Relaxed structures from a DFT study of Cl on Se's site in free-standing monolayer SnSe (puckered)

They can include metastable forms and reference structures, such as a clean host or a free molecule. Learned potentials proposed many of the starting structures, and made any amorphous part.

A slab (ClSe49Sn50, charge -1), relaxed in r2SCAN+rVV10:
100
Lattice="20.8404 0 0 0 22.4615 0 0 0 19" pbc="T T F"
Sn 16.589 22.435 7.281
Se 18.678 20.519 7.352
Sn 12.444 0.059 7.474
Se 18.731 2.726 7.483
Sn 12.474 4.525 7.492
Sn 16.681 4.574 7.451
Sn 12.483 9.031 7.51
Sn 16.692 8.995 7.496
Sn 8.31 13.506 7.528
Sn 12.495 13.533 7.484
Sn 16.677 13.526 7.469
Sn 12.468 17.985 7.454
Sn 16.671 18.018 7.458
Sn 8.238 0.043 7.62
Sn 20.632 0.092 7.647
Se 14.582 2.672 7.642
Sn 8.255 4.547 7.619
Sn 0.011 9.006 7.582
Sn 4.134 9.018 7.627
Sn 8.29 8.996 7.563
Sn 0.002 13.541 7.55
Sn 4.155 13.53 7.595
Sn 8.298 18.045 7.556
Sn 0.055 18.058 7.558
Sn 4.143 18.064 7.637
Se 14.515 20.613 7.641
Sn 0.049 4.428 7.668
Se 10.391 11.648 7.74
Se 14.588 11.667 7.706
Se 10.37 16.146 7.744
Se 14.55 16.12 7.686
Se 18.79 16.191 7.729
Sn 3.971 0.085 7.831
Se 10.371 2.686 7.793
Sn 3.978 4.347 7.811
Se 18.785 7.128 7.802
Se 10.401 7.15 7.787
Se 14.574 7.178 7.753
Se 6.232 11.645 7.83
Se 2.078 11.667 7.831
Se 18.763 11.668 7.765
Se 2.104 16.139 7.841
Se 6.209 16.189 7.81
Se 10.363 20.659 7.772
Se 6.198 7.124 7.851
Se 2.078 7.166 7.916
Se 6.196 2.665 7.996
Se 6.168 20.664 7.95
Se 1.916 20.775 8.292
Se 1.938 2.458 8.451
Se 16.691 0.343 9.939
Sn 19.202 1.608 9.967
Sn 18.829 20.516 10.02
Se 12.529 0.438 10.129
Se 16.676 4.856 10.129
Se 16.65 9.429 10.145
Se 12.506 13.903 10.14
Se 16.66 13.935 10.119
Se 12.513 18.386 10.112
Se 16.687 18.423 10.107
Se 12.537 4.885 10.157
Se 8.345 9.406 10.218
Se 12.505 9.443 10.16
Se 20.804 9.436 10.238
Se 8.334 13.911 10.181
Se 20.805 13.925 10.21
Se 8.377 18.37 10.222
Se 20.766 18.386 10.221
Se 8.378 0.415 10.285
Sn 14.686 2.285 10.295
Se 20.775 4.908 10.317
Se 8.355 4.955 10.271
Se 4.157 9.437 10.285
Se 4.16 13.912 10.261
Se 4.21 18.321 10.307
Sn 14.623 20.255 10.322
Se 4.159 4.982 10.4
Sn 14.646 6.732 10.415
Sn 10.467 6.781 10.449
Sn 10.428 11.304 10.409
Sn 14.586 11.31 10.377
Sn 18.717 11.299 10.431
Sn 10.424 15.763 10.41
Sn 14.606 15.824 10.354
Sn 18.732 15.836 10.402
Sn 10.457 20.251 10.429
Se 4.291 0.394 10.506
Sn 10.474 2.296 10.452
Sn 18.723 6.737 10.478
Sn 6.257 6.828 10.521
Sn 2.054 11.293 10.494
Sn 6.26 11.279 10.493
Sn 2.053 15.773 10.497
Sn 6.241 15.786 10.479
Sn 1.989 6.777 10.583
Sn 6.273 20.204 10.586
Sn 6.341 2.272 10.654
Sn 2.06 20.094 10.87
Sn 2.345 2.26 11.15
Cl 0.754 0.34 11.719

A slab (ClSe49Sn50, charge -1), relaxed in HSE06:
100
Lattice="20.9809 0 0 0 22.5508 0 0 0 19" pbc="T T F"
Se 18.808 20.599 7.259
Sn 16.705 22.518 7.259
Sn 12.542 0.043 7.441
Sn 16.817 4.558 7.436
Sn 12.587 13.565 7.423
Sn 16.793 13.56 7.415
Sn 12.557 18.037 7.4
Sn 16.778 18.064 7.402
Se 18.879 2.694 7.458
Sn 12.574 4.531 7.465
Sn 0.015 9.02 7.535
Sn 8.363 9.018 7.506
Sn 12.584 9.044 7.459
Sn 16.814 9.014 7.458
Sn 8.377 13.537 7.461
Sn 0.007 13.573 7.486
Sn 4.189 13.561 7.521
Sn 0.046 18.099 7.473
Sn 8.363 18.095 7.497
Se 14.623 20.679 7.54
Sn 8.313 0.032 7.575
Sn 20.747 0.069 7.589
Se 14.694 2.666 7.56
Sn 0.058 4.417 7.645
Sn 8.327 4.554 7.581
Sn 4.171 9.03 7.568
Se 10.468 11.67 7.614
Se 14.694 11.692 7.592
Se 18.896 11.693 7.642
Se 10.446 16.189 7.614
Se 14.649 16.16 7.557
Se 18.915 16.227 7.601
Sn 4.181 18.12 7.581
Se 10.456 2.683 7.691
Se 6.257 7.139 7.738
Se 18.915 7.14 7.711
Se 10.485 7.157 7.679
Se 14.687 7.181 7.65
Se 2.099 11.69 7.699
Se 6.28 11.668 7.693
Se 2.124 16.191 7.697
Se 6.259 16.235 7.684
Se 10.444 20.727 7.66
Sn 4.03 0.077 7.77
Sn 4.016 4.361 7.776
Se 2.098 7.17 7.804
Se 6.226 20.733 7.822
Se 6.248 2.666 7.886
Se 1.961 20.824 8.095
Se 1.969 2.461 8.385
Se 16.805 0.308 9.923
Sn 19.315 1.581 9.944
Sn 18.97 20.591 9.922
Se 16.781 18.439 10.048
Se 12.621 0.421 10.096
Se 12.63 4.89 10.129
Se 16.788 4.875 10.105
Se 12.598 9.465 10.106
Se 16.771 9.456 10.104
Se 8.397 13.938 10.114
Se 12.593 13.936 10.075
Se 16.781 13.972 10.065
Se 20.957 13.962 10.142
Se 12.595 18.426 10.059
Se 20.916 18.447 10.13
Se 8.444 0.398 10.24
Sn 14.783 2.27 10.209
Se 8.423 4.961 10.231
Se 8.411 9.436 10.158
Se 4.194 9.461 10.222
Se 20.956 9.461 10.188
Se 4.191 13.95 10.184
Sn 14.719 15.879 10.229
Se 8.438 18.419 10.162
Sn 14.727 20.29 10.217
Sn 10.551 2.29 10.349
Se 20.926 4.929 10.281
Sn 10.543 6.796 10.342
Sn 14.75 6.753 10.314
Sn 10.513 11.34 10.283
Sn 14.689 11.343 10.262
Sn 18.855 11.334 10.308
Sn 6.294 15.819 10.346
Sn 10.504 15.8 10.279
Sn 18.866 15.881 10.272
Se 4.243 18.377 10.255
Sn 10.529 20.305 10.314
Se 4.335 0.371 10.446
Se 4.209 5.01 10.359
Sn 18.858 6.76 10.386
Sn 6.315 6.854 10.409
Sn 2.08 11.328 10.364
Sn 6.31 11.312 10.358
Sn 2.074 15.824 10.353
Sn 6.391 2.262 10.54
Sn 2.017 6.805 10.473
Sn 6.327 20.271 10.459
Sn 2.083 20.177 10.679
Sn 2.399 2.266 11.084
Cl 0.793 0.405 11.741

A slab (ClSe49Sn50, charge -1), relaxed in HSE06:
100
Lattice="20.9809 0 0 0 22.5508 0 0 0 19" pbc="T T F"
Sn -0.001 4.556 7.366
Se 2.127 2.706 7.538
Se 18.854 2.709 7.535
Sn 4.236 4.544 7.525
Sn 16.744 4.544 7.52
Sn 0.001 9.078 7.527
Sn 4.218 9.065 7.545
Sn 16.762 9.065 7.543
Sn 8.385 4.483 7.604
Sn 12.596 4.482 7.603
Sn 8.412 9.048 7.567
Sn 12.569 9.049 7.565
Sn 0 13.62 7.637
Sn 4.195 13.604 7.619
Sn 8.395 13.579 7.595
Sn 12.587 13.578 7.594
Sn 16.787 13.603 7.617
Sn 8.355 0.014 7.696
Sn 12.624 0.016 7.694
Sn -0.001 0.263 7.736
Se 2.105 7.199 7.671
Se 6.307 7.182 7.742
Se 14.673 7.183 7.74
Se 18.877 7.198 7.668
Se 10.491 11.686 7.732
Sn 4.185 18.086 7.72
Sn 8.392 18.109 7.681
Sn 12.591 18.109 7.68
Sn 16.797 18.088 7.715
Sn 4.106 22.508 7.704
Sn 16.874 22.509 7.697
Se 6.278 2.623 7.802
Se 10.49 2.618 7.815
Se 14.703 2.622 7.798
Se 10.49 7.156 7.756
Se 2.1 11.721 7.76
Se 6.286 11.711 7.755
Se 14.696 11.71 7.753
Se 18.882 11.721 7.759
Se 6.297 16.212 7.8
Se 10.492 16.23 7.825
Se 14.686 16.214 7.8
Sn 0.001 18.197 7.812
Se 2.072 16.231 7.895
Se 18.911 16.233 7.893
Se 6.26 20.683 7.899
Se 10.49 20.71 7.868
Se 14.721 20.685 7.894
Se 1.96 20.819 8.226
Se 19.018 20.815 8.213
Se -0.001 4.904 10.046
Sn 1.644 2.036 10.111
Sn 19.344 2.032 10.107
Se 4.175 4.906 10.184
Se 12.597 4.919 10.248
Se 16.805 4.906 10.179
Se 0 9.43 10.193
Se 4.192 9.42 10.208
Se 8.397 9.434 10.221
Se 12.584 9.434 10.219
Se 16.789 9.419 10.206
Se 8.36 0.43 10.343
Se 12.621 0.43 10.341
Se 4.07 0.473 10.321
Se 16.912 0.471 10.315
Se 8.385 4.92 10.251
Sn 2.083 6.771 10.324
Sn 18.896 6.771 10.322
Se 0 13.916 10.308
Se 4.208 13.929 10.286
Se 8.402 13.91 10.251
Se 12.581 13.91 10.25
Se 16.773 13.928 10.283
Se 12.586 18.46 10.349
Sn 6.26 6.778 10.407
Sn 10.492 6.786 10.42
Sn 14.722 6.778 10.405
Sn 2.096 11.299 10.412
Sn 6.299 11.297 10.414
Sn 10.491 11.329 10.401
Sn 14.682 11.296 10.411
Sn 18.885 11.299 10.411
Se 4.272 18.315 10.372
Se 16.713 18.322 10.368
Se 8.397 18.457 10.35
Sn 6.185 2.299 10.477
Sn 10.491 2.271 10.489
Sn 14.799 2.298 10.473
Sn 2.108 15.796 10.54
Sn 6.273 15.847 10.471
Sn 10.491 15.767 10.475
Sn 14.706 15.843 10.469
Sn 18.873 15.796 10.537
Se 20.978 18.405 10.502
Sn 10.491 20.349 10.527
Sn 6.255 20.276 10.554
Sn 14.725 20.282 10.55
Sn 2.067 20.298 10.883
Sn 18.901 20.293 10.869
Cl 0.009 22.059 11.634

A slab (ClSe49Sn50, charge -2, net moment 1 μB), relaxed in r2SCAN+rVV10:
100
Lattice="20.8404 0 0 0 22.4615 0 0 0 19" pbc="T T F"
Sn 4.211 0.02 7.206
Sn 8.383 0.01 7.218
Sn 0.074 4.436 7.191
Sn 12.555 4.516 7.25
Sn 4.161 8.989 7.244
Sn 8.297 9.002 7.225
Sn 12.488 9.052 7.244
Sn 16.681 9.07 7.229
Sn 8.286 13.549 7.22
Sn 12.454 13.509 7.175
Sn 4.142 13.575 7.247
Sn 8.328 18.021 7.21
Sn 12.502 17.972 7.206
Sn 16.643 17.957 7.242
Se 2.129 20.569 7.227
Sn 12.586 0.031 7.286
Sn 4.062 4.394 7.315
Sn 8.328 4.515 7.258
Sn 16.686 4.557 7.257
Sn 0.01 9.026 7.251
Sn 16.679 13.539 7.255
Sn 0.014 13.573 7.275
Sn 4.115 18.1 7.295
Sn 0.033 0.054 7.445
Se 18.742 2.691 7.372
Se 10.352 11.626 7.408
Se 14.596 11.664 7.446
Se 10.44 16.108 7.414
Se 14.56 16.065 7.397
Se 6.241 16.169 7.443
Sn 20.758 18.153 7.399
Se 6.331 20.585 7.411
Sn 16.822 22.414 7.404
Se 6.253 2.633 7.469
Se 10.459 2.676 7.485
Se 14.635 2.66 7.536
Se 6.221 7.113 7.491
Se 2.083 7.151 7.498
Se 10.407 7.165 7.464
Se 14.597 7.203 7.482
Se 18.752 7.197 7.473
Se 2.085 11.684 7.492
Se 6.201 11.689 7.458
Se 18.785 11.681 7.488
Se 18.759 16.146 7.535
Se 2.02 16.252 7.543
Se 10.481 20.629 7.464
Se 2.028 2.546 7.611
Se 14.644 20.614 7.55
Se 18.844 20.68 8.11
Se 12.449 13.836 9.814
Se 4.295 0.237 9.862
Se 8.407 0.403 9.876
Se 12.555 0.423 9.936
Se 8.336 4.898 9.909
Se 16.703 4.914 9.922
Se 20.811 4.921 9.855
Se 12.514 4.957 9.898
Se 0.012 9.431 9.91
Se 4.166 9.411 9.898
Se 8.305 9.425 9.868
Se 12.479 9.443 9.893
Se 16.667 9.456 9.886
Se 0.014 13.931 9.936
Se 8.297 13.923 9.874
Se 16.676 13.904 9.918
Se 4.16 13.961 9.898
Se 16.498 18.136 9.877
Se 8.377 18.346 9.853
Se 12.496 18.338 9.873
Se 4.139 18.469 9.945
Sn 1.954 20.552 9.902
Se 16.737 0.473 10.027
Sn 1.137 1.273 10.036
Sn 19.018 2.184 9.999
Se 4.146 4.846 9.954
Sn 6.225 2.178 10.122
Sn 10.466 2.273 10.145
Sn 10.401 6.789 10.126
Sn 14.631 6.793 10.14
Sn 18.796 6.783 10.133
Sn 2.096 11.287 10.146
Sn 6.24 11.286 10.119
Sn 10.396 11.335 10.08
Sn 14.561 11.322 10.11
Sn 18.763 11.294 10.146
Sn 10.393 15.755 10.086
Sn 14.59 15.798 10.096
Sn 6.217 15.878 10.105
Se 0.03 18.444 10.08
Sn 10.403 20.207 10.121
Sn 6.17 20.359 10.11
Sn 14.663 2.299 10.207
Sn 2.078 6.709 10.158
Sn 6.194 6.714 10.156
Sn 2.083 15.841 10.194
Sn 18.751 15.785 10.189
Sn 14.607 20.135 10.187
Sn 18.702 20.105 10.77
Cl 20.238 21.959 11.825

A slab (ClSe49Sn50, charge -2, net moment 1 μB), relaxed in r2SCAN+rVV10:
100
Lattice="20.8404 0 0 0 22.4615 0 0 0 19" pbc="T T F"
Sn 16.644 0.041 6.804
Sn 12.503 17.951 6.83
Sn 20.832 18.031 6.828
Se 18.717 20.631 6.816
Sn 12.502 0.037 6.884
Sn 0.154 4.311 6.929
Sn 16.712 4.546 6.926
Sn 12.483 4.571 6.926
Sn 0.023 8.977 6.942
Sn 12.487 9.036 6.94
Sn 16.706 9.03 6.919
Sn 0.009 13.527 6.897
Sn 4.159 13.538 6.912
Sn 8.313 13.539 6.91
Sn 16.675 13.501 6.873
Sn 12.495 13.555 6.892
Sn 16.685 18.046 6.901
Sn 4.156 18.091 6.926
Sn 8.319 18.051 6.877
Sn 8.331 22.454 6.896
Sn 4.112 0.112 6.955
Sn 4.005 4.313 7.027
Sn 8.263 4.52 6.968
Sn 4.143 8.977 6.962
Sn 8.282 9.02 6.958
Se 2.064 20.631 6.962
Se 18.76 2.614 7.102
Se 14.587 2.714 7.113
Se 14.597 11.644 7.121
Se 18.778 11.647 7.136
Se 10.404 11.664 7.126
Se 10.438 16.089 7.07
Se 14.613 16.118 7.071
Se 2.083 16.174 7.095
Se 6.235 16.179 7.098
Se 18.759 16.154 7.079
Se 6.302 20.576 7.092
Se 10.454 20.617 7.113
Se 14.573 20.631 7.096
Sn 20.787 0.023 7.221
Se 6.232 2.602 7.206
Se 10.405 2.705 7.152
Se 2.084 7.116 7.222
Se 6.228 7.143 7.22
Se 10.396 7.163 7.18
Se 14.596 7.17 7.156
Se 18.768 7.154 7.177
Se 2.089 11.665 7.156
Se 6.229 11.659 7.162
Se 2.064 2.459 7.448
Se 12.509 0.438 9.536
Se 16.651 0.386 9.492
Se -0.002 13.936 9.545
Se 12.524 13.911 9.533
Se 16.694 13.918 9.524
Se 8.396 18.318 9.519
Se 12.528 18.332 9.489
Se 16.683 18.377 9.548
Se 20.805 18.426 9.481
Sn 18.943 20.55 9.54
Se 4.269 0.183 9.611
Se 8.39 0.371 9.56
Se 20.815 4.836 9.585
Se 8.316 4.9 9.623
Se 12.51 4.931 9.59
Se 16.698 4.885 9.592
Se 0.004 9.425 9.594
Se 4.156 9.424 9.614
Se 8.334 9.449 9.605
Se 12.498 9.44 9.587
Se 16.672 9.434 9.57
Se 8.308 13.944 9.555
Se 4.153 13.966 9.561
Se 4.138 18.43 9.586
Sn 1.941 20.362 9.608
Sn 18.778 2.163 9.732
Se 4.157 4.845 9.675
Sn 10.398 15.82 9.748
Sn 14.625 15.829 9.746
Sn 18.743 15.816 9.748
Sn 10.417 2.277 9.805
Sn 14.595 2.283 9.765
Sn 18.823 6.721 9.836
Sn 10.385 6.772 9.837
Sn 14.628 6.777 9.812
Sn 2.077 11.29 9.82
Sn 6.238 11.296 9.825
Sn 10.418 11.337 9.792
Sn 14.583 11.32 9.785
Sn 18.759 11.286 9.802
Sn 2.067 15.835 9.761
Sn 6.227 15.874 9.765
Sn 10.415 20.175 9.771
Sn 14.628 20.19 9.762
Sn 6.132 20.404 9.784
Sn 6.192 2.125 9.858
Sn 2.06 6.652 9.883
Sn 6.172 6.718 9.883
Sn 0.572 0.694 10.295
Cl 20.206 21.92 12.196

A slab (ClSe49Sn50, charge -2, net moment 1 μB), relaxed in r2SCAN+rVV10:
100
Lattice="20.8404 0 0 0 22.4615 0 0 0 19" pbc="T T F"
Se 2.154 20.494 7.176
Sn 0.051 22.324 7.245
Sn 4.203 0.042 7.281
Sn 8.383 0.028 7.301
Sn 0.031 4.47 7.293
Sn 4.163 8.981 7.343
Sn 8.304 8.984 7.335
Sn 12.485 9.031 7.346
Sn 16.663 9.076 7.341
Sn 8.299 13.529 7.297
Sn 12.451 13.505 7.267
Sn 16.665 13.53 7.333
Sn 0.012 13.556 7.34
Sn 4.156 13.553 7.314
Sn 4.158 18.043 7.315
Sn 8.341 18.024 7.279
Sn 12.509 17.995 7.283
Sn 16.643 17.957 7.295
Sn 12.6 0.038 7.381
Sn 4.042 4.413 7.395
Sn 8.323 4.503 7.37
Sn 12.574 4.507 7.389
Sn 16.725 4.52 7.403
Sn -0.001 9.031 7.356
Sn 20.768 18.087 7.411
Sn 16.849 0.016 7.531
Se 10.363 11.617 7.514
Se 6.217 11.67 7.546
Se 14.574 11.655 7.544
Se 6.273 16.141 7.512
Se 10.443 16.128 7.488
Se 14.559 16.076 7.473
Se 6.312 20.618 7.473
Se 10.481 20.642 7.543
Se 1.993 2.588 7.555
Se 6.23 2.626 7.555
Se 10.461 2.675 7.597
Se 6.225 7.108 7.602
Se 10.406 7.137 7.581
Se 2.076 7.152 7.614
Se 14.591 7.195 7.597
Se 18.735 7.218 7.604
Se 2.09 11.672 7.572
Se 18.775 11.675 7.574
Se 18.742 16.112 7.578
Se 2.041 16.214 7.574
Se 14.666 20.64 7.629
Se 14.652 2.649 7.686
Se 18.779 2.681 7.713
Se 18.855 20.659 8.119
Sn 0.869 1.155 9.786
Se 4.218 0.242 9.944
Se 8.309 13.925 9.949
Se 12.448 13.863 9.904
Se 16.523 18.156 9.934
Se 8.357 18.367 9.918
Se 12.502 18.353 9.946
Sn 1.969 20.515 9.865
Se 8.387 0.394 9.962
Se 12.554 0.405 10.039
Se 4.128 4.834 10.049
Se 8.322 4.873 10.023
Se 12.512 4.944 10.036
Se 20.813 4.956 9.968
Se 0.011 9.449 10.011
Se 4.169 9.419 9.994
Se 8.307 9.419 9.977
Se 12.471 9.436 9.996
Se 16.656 9.473 9.998
Se 0.017 13.935 9.996
Se 16.666 13.904 9.991
Se 4.17 13.955 9.961
Se 4.146 18.449 9.959
Se 16.69 4.953 10.054
Se 0.026 18.39 10.083
Se 16.781 0.454 10.162
Sn 6.185 2.156 10.203
Sn 10.394 6.766 10.243
Sn 2.1 11.303 10.231
Sn 6.246 11.289 10.21
Sn 10.391 11.324 10.186
Sn 14.548 11.329 10.211
Sn 18.757 11.314 10.236
Sn 2.089 15.843 10.236
Sn 10.394 15.777 10.161
Sn 14.587 15.807 10.169
Sn 18.753 15.795 10.24
Sn 6.23 15.867 10.175
Sn 10.399 20.214 10.198
Sn 6.145 20.368 10.167
Sn 10.46 2.256 10.251
Sn 2.096 6.728 10.275
Sn 6.186 6.692 10.263
Sn 14.608 6.811 10.258
Sn 18.787 6.816 10.264
Sn 14.623 20.159 10.262
Sn 14.691 2.242 10.352
Sn 19.01 2.399 10.396
Sn 18.731 20.1 10.775
Cl 20.384 21.895 11.824

A slab (ClSe49Sn50, charge -2, net moment 1 μB), relaxed in HSE06:
100
Lattice="20.9809 0 0 0 22.5508 0 0 0 19" pbc="T T F"
Sn 16.757 0.03 6.785
Sn 16.789 13.545 6.841
Sn 12.585 18.007 6.808
Sn 20.973 18.081 6.79
Se 18.859 20.713 6.792
Sn 12.588 0.005 6.852
Sn 4.124 0.103 6.927
Sn 0.142 4.342 6.858
Sn 4.06 4.347 6.89
Sn 8.322 4.503 6.896
Sn 16.826 4.525 6.874
Sn 12.567 4.563 6.871
Sn 0.016 8.995 6.875
Sn 4.177 8.996 6.886
Sn 8.353 9.049 6.889
Sn 12.579 9.05 6.88
Sn 16.815 9.052 6.871
Sn 0.007 13.567 6.856
Sn 4.187 13.571 6.861
Sn 8.376 13.573 6.859
Sn 12.582 13.596 6.853
Sn 4.187 18.142 6.887
Sn 8.375 18.108 6.853
Sn 16.788 18.087 6.885
Se 2.064 20.697 6.891
Sn 8.381 22.523 6.855
Se 18.889 2.593 7.016
Se 10.479 2.688 7.033
Se 14.685 2.695 7.004
Se 10.475 7.173 7.048
Se 14.697 7.175 7.037
Se 2.102 11.692 7.035
Se 6.272 11.685 7.034
Se 10.475 11.694 7.012
Se 14.7 11.677 7.013
Se 18.904 11.677 7.024
Se 10.507 16.139 6.965
Se 2.096 16.222 6.996
Se 6.274 16.228 6.998
Se 14.708 16.16 6.976
Se 18.888 16.196 6.989
Se 6.334 20.649 6.991
Se 10.523 20.672 7.016
Se 14.679 20.689 7.012
Se 2.103 2.499 7.14
Se 6.278 2.58 7.068
Se 2.095 7.122 7.072
Se 6.287 7.171 7.078
Se 18.888 7.168 7.057
Sn 20.92 22.534 7.175
Se 20.954 18.483 9.443
Se 8.437 0.36 9.517
Se 12.589 0.426 9.498
Se 16.758 0.381 9.463
Se 20.963 4.839 9.518
Se 8.372 4.901 9.546
Se 12.593 4.931 9.533
Se 16.812 4.882 9.535
Se 0.008 9.432 9.529
Se 4.186 9.431 9.538
Se 16.785 9.45 9.521
Se 8.395 9.465 9.538
Se 12.585 9.454 9.527
Se 12.603 13.939 9.492
Se 0.006 13.962 9.505
Se 4.182 13.989 9.512
Se 8.361 13.968 9.506
Se 16.812 13.952 9.494
Se 8.455 18.368 9.494
Se 12.606 18.375 9.469
Se 16.767 18.39 9.528
Se 4.166 18.487 9.545
Sn 1.968 20.397 9.534
Sn 19.13 20.65 9.502
Se 4.297 0.168 9.579
Sn 18.887 2.16 9.642
Se 4.194 4.856 9.551
Sn 10.473 15.851 9.641
Sn 6.224 2.128 9.727
Sn 10.482 2.272 9.689
Sn 14.682 2.283 9.66
Sn 2.087 6.66 9.735
Sn 6.213 6.729 9.738
Sn 18.958 6.726 9.714
Sn 10.451 6.78 9.704
Sn 14.727 6.781 9.691
Sn 2.094 11.304 9.695
Sn 6.283 11.31 9.695
Sn 14.681 11.341 9.674
Sn 18.891 11.304 9.686
Sn 10.494 11.359 9.676
Sn 2.088 15.863 9.659
Sn 6.275 15.901 9.661
Sn 14.732 15.881 9.654
Sn 18.872 15.851 9.654
Sn 10.48 20.233 9.674
Sn 14.731 20.228 9.676
Sn 6.168 20.477 9.681
Sn 0.549 0.652 10.263
Cl 20.407 22.027 12.215

A slab (ClSe49Sn50, net moment 1 μB), relaxed in HSE06:
100
Lattice="20.9809 0 0 0 22.5508 0 0 0 19" pbc="T T F"
Se 18.841 2.768 7.479
Sn 16.746 22.532 7.535
Sn 12.561 4.521 7.64
Sn 16.744 4.598 7.562
Sn 12.552 0.033 7.668
Sn 0.06 4.509 7.712
Sn 8.355 4.534 7.748
Sn 0.014 9.037 7.717
Sn 8.37 9.021 7.711
Sn 12.578 9.046 7.687
Sn 16.801 9.033 7.661
Sn 8.387 13.55 7.728
Sn 16.794 13.548 7.684
Sn 0.014 13.561 7.738
Sn 12.587 13.555 7.684
Sn 12.58 18.066 7.696
Sn 16.797 18.059 7.691
Sn 8.336 0.009 7.777
Se 14.674 2.657 7.76
Sn 4.193 9.036 7.758
Sn 4.196 13.563 7.763
Sn 0.033 18.087 7.791
Sn 4.192 18.083 7.818
Sn 8.38 18.095 7.753
Se 14.666 20.693 7.829
Se 18.884 20.667 7.784
Se 10.466 2.656 7.893
Sn 4.107 4.424 7.871
Se 6.275 7.141 7.93
Se 10.482 7.162 7.88
Se 14.685 7.182 7.854
Se 18.906 7.152 7.869
Se 2.106 11.685 7.938
Se 6.294 11.679 7.936
Se 10.488 11.68 7.882
Se 14.688 11.687 7.859
Se 18.897 11.684 7.894
Se 6.27 16.22 7.944
Se 10.479 16.208 7.907
Se 14.694 16.198 7.886
Se 18.907 16.215 7.92
Se 10.461 20.701 7.914
Sn 4.098 0.075 7.951
Sn 20.815 0.115 8.023
Se 6.268 2.648 8.04
Se 2.106 7.169 7.952
Se 2.113 16.183 7.987
Se 6.24 20.712 8.041
Se 2.021 2.535 8.34
Se 1.94 20.863 8.293
Sn 19.13 1.975 10.049
Se 16.82 0.435 10.183
Se 16.822 4.83 10.249
Se 12.618 0.419 10.325
Se 12.623 4.894 10.308
Se 12.598 9.422 10.348
Se 16.777 9.421 10.321
Se 16.777 13.925 10.348
Se 8.433 0.404 10.442
Sn 14.736 2.324 10.428
Se 8.423 4.939 10.404
Se 20.923 4.896 10.374
Se 4.197 9.422 10.423
Se 8.412 9.414 10.375
Se 20.967 9.42 10.382
Se 4.206 13.923 10.433
Se 8.404 13.94 10.388
Se 12.596 13.927 10.351
Se 20.967 13.926 10.408
Se 8.431 18.428 10.422
Se 12.619 18.469 10.36
Se 16.793 18.479 10.361
Se 4.211 4.973 10.491
Sn 14.749 6.728 10.509
Sn 18.864 6.748 10.539
Sn 10.533 6.792 10.546
Sn 10.508 11.292 10.549
Sn 14.696 11.296 10.527
Sn 14.685 15.791 10.547
Se 4.227 18.397 10.486
Se 20.932 18.424 10.465
Sn 18.845 20.335 10.478
Sn 14.684 20.365 10.505
Se 4.309 0.409 10.621
Sn 10.532 2.288 10.561
Sn 2.042 6.784 10.616
Sn 6.322 6.826 10.603
Sn 2.087 11.288 10.6
Sn 6.306 11.287 10.598
Sn 18.866 11.289 10.558
Sn 2.095 15.782 10.641
Sn 6.294 15.812 10.613
Sn 10.494 15.808 10.569
Sn 18.877 15.803 10.585
Sn 10.516 20.327 10.58
Sn 6.387 2.29 10.71
Sn 6.321 20.277 10.688
Sn 2.093 20.23 10.908
Sn 2.323 2.302 11.058
Cl 0.64 0.377 11.521

A slab (ClSe49Sn50, net moment 1 μB), relaxed in HSE06:
100
Lattice="20.9809 0 0 0 22.5508 0 0 0 19" pbc="T T F"
Se 18.774 2.818 7.709
Sn 16.682 4.627 7.714
Sn 12.571 4.501 7.825
Sn 20.964 4.584 7.779
Sn 12.563 9.106 7.844
Sn 16.759 9.084 7.813
Sn 20.974 9.083 7.848
Sn 12.586 0.019 7.933
Sn 4.184 4.499 7.925
Sn 8.394 4.536 7.892
Sn 8.376 9.039 7.88
Sn 4.186 9.066 7.887
Sn 12.558 13.55 7.904
Sn 8.371 13.58 7.924
Sn 16.792 13.597 7.921
Sn 16.799 22.537 7.921
Sn 8.364 -0.002 7.987
Se 14.662 2.642 8.015
Se 2.101 7.202 8.044
Se 10.477 7.207 8.033
Se 14.656 7.234 8.012
Se 18.872 7.205 7.979
Sn 0.008 13.6 7.95
Sn 4.192 13.602 7.959
Sn 8.383 18.072 7.995
Sn 12.582 18.085 7.97
Sn 16.788 18.057 8.013
Se 10.478 2.642 8.105
Se 6.25 7.127 8.066
Se 2.099 11.71 8.104
Se 6.277 11.717 8.108
Se 10.458 11.651 8.065
Se 14.685 11.72 8.051
Se 18.891 11.716 8.079
Se 14.684 16.188 8.138
Sn 4.185 18.106 8.065
Sn 0.023 18.151 8.123
Sn 4.127 22.542 8.109
Se 2.051 2.637 8.169
Se 6.306 2.674 8.156
Se 2.085 16.23 8.238
Se 6.308 16.181 8.153
Se 10.493 16.216 8.159
Se 18.903 16.225 8.205
Se 10.481 20.689 8.162
Se 14.693 20.693 8.153
Se 6.264 20.695 8.27
Se 18.926 20.731 8.395
Se 2.087 20.702 8.499
Sn 20.841 0.173 8.69
Sn 18.976 2.255 10.34
Se 16.793 4.896 10.399
Se 20.918 4.969 10.449
Se 16.802 0.516 10.541
Se 12.604 4.948 10.478
Se 8.432 4.989 10.55
Se 12.585 9.441 10.515
Se 16.775 9.436 10.484
Se 20.969 9.417 10.523
Se 8.428 0.419 10.642
Se 12.611 0.428 10.589
Se 4.113 4.874 10.61
Sn 18.833 6.818 10.647
Se 4.184 9.431 10.553
Se 8.342 9.376 10.557
Se 4.197 13.915 10.636
Se 8.423 13.89 10.587
Se 12.57 13.876 10.576
Se 16.772 13.907 10.597
Se 20.973 13.912 10.628
Se 12.605 18.466 10.639
Se 4.241 0.563 10.748
Sn 14.717 2.358 10.7
Sn 2.008 6.834 10.704
Sn 10.551 6.848 10.701
Sn 14.72 6.791 10.668
Sn 6.385 6.863 10.719
Sn 10.476 11.296 10.729
Sn 14.685 11.307 10.716
Sn 18.869 11.295 10.735
Se 4.328 18.272 10.731
Se 8.428 18.43 10.674
Se 16.728 18.377 10.683
Sn 6.388 2.34 10.835
Sn 10.531 2.29 10.778
Sn 2.343 2.597 10.839
Sn 2.085 11.299 10.761
Sn 6.272 11.303 10.767
Sn 6.286 15.817 10.82
Sn 10.48 15.755 10.813
Sn 14.67 15.765 10.799
Se 20.956 18.412 10.818
Sn 10.509 20.34 10.829
Sn 14.676 20.332 10.819
Sn 2.102 15.775 10.885
Sn 18.876 15.779 10.855
Sn 6.329 20.243 10.919
Sn 18.803 20.219 11.05
Sn 2.166 20.191 11.126
Cl 0.282 22.379 11.291
